Relaxed structures: Cmcm LaRh(010) on P4/mmm SrNb4O6(001)

1 cell of LaRh(010) on 1 of SrNb4O6(001), with [001] along [100]; the film is strained by +4.9% and +1.6% in the plane and −5.3% along its normal. The learned potential PET-MAD placed the film on the substrate, for up to three pairs of terminations. DFT then relaxed up to 6 Å on each side of the interface, with the rest of the substrate held and the rest of the film rigid, and the same atoms of each slab alone.

The interface (4 La, 8 Nb, 12 O, 4 Rh and 2 Sr atoms), relaxed in r2SCAN+rVV10:
30
Lattice="4.162 0 0 0 4.162 0 0 0 38.4" pbc="T T F"
O 2.052 2.064 6.96
Sr 0.02 0.005 7.311
Nb 2.083 2.08 8.901
O 4.159 2.083 8.9
O 2.088 4.158 8.9
O 2.071 2.074 10.851
Sr 0.006 0.004 11.077
O 2.081 0 12.791
O 0 2.081 12.791
Nb 2.081 2.081 12.969
Nb 2.081 0 14.916
Nb 0 2.081 14.916
O 0 0 15.007
O 2.081 0 17.041
O 0 2.081 17.037
Nb 2.081 2.081 17.044
O 0 0.001 19.117
Nb 2.081 0 19.161
Nb 0.001 2.083 19.162
Nb 2.08 2.083 21.191
O 2.081 0.002 21.279
O 0 2.082 21.261
La 0 0.003 22.998
Rh 2.082 2.089 23.994
Rh 0.001 2.114 25.683
La 2.083 0.024 26.244
La 0.003 2.106 28.603
Rh 2.081 0.031 29.121
Rh 4.156 4.15 31.011
La 2.085 2.083 31.601

The strained slab of Cmcm LaRh(010) alone (4 La and 4 Rh atoms), relaxed in r2SCAN+rVV10:
8
Lattice="4.162 0 0 0 4.162 0 0 0 21.6" pbc="T T F"
La 0.038 0.051 6.509
Rh 2.065 1.832 7.129
Rh 4.155 2.145 8.99
La 2.088 0.012 9.58
La 0.006 2.127 11.939
Rh 2.085 0.053 12.457
Rh 4.16 0.009 14.347
La 2.088 2.104 14.937

The interface (4 La, 8 Nb, 12 O, 4 Rh and 2 Sr atoms), relaxed in r2SCAN+rVV10:
30
Lattice="4.162 0 0 0 4.162 0 0 0 38.4" pbc="T T F"
O 2.076 0.003 6.7
O 4.161 2.082 6.702
Nb 2.085 2.088 6.829
Nb 4.161 2.081 8.738
Nb 2.083 4.154 8.738
O 0.001 0.001 8.909
O 2.081 0 10.935
O 0 2.081 10.935
Nb 2.081 2.081 10.935
O 0 0 12.971
Nb 2.081 0 13.063
Nb 0 2.081 13.063
Nb 2.081 2.081 15.009
O 2.081 0 15.187
O 0 2.081 15.187
Sr 0.001 4.161 16.934
O 2.08 2.079 17.119
Nb 2.083 2.076 19.042
O 0 2.076 19.053
O 2.083 4.159 19.05
Sr 0.003 4.155 20.753
O 2.078 2.08 21.015
La 2.08 2.076 23.438
Rh 4.157 4.159 24.029
Rh 2.076 4.159 25.957
La 4.159 2.08 26.517
La 2.078 4.157 28.885
Rh 4.156 2.082 29.402
Rh 2.069 2.039 31.292
La 4.16 4.133 31.882
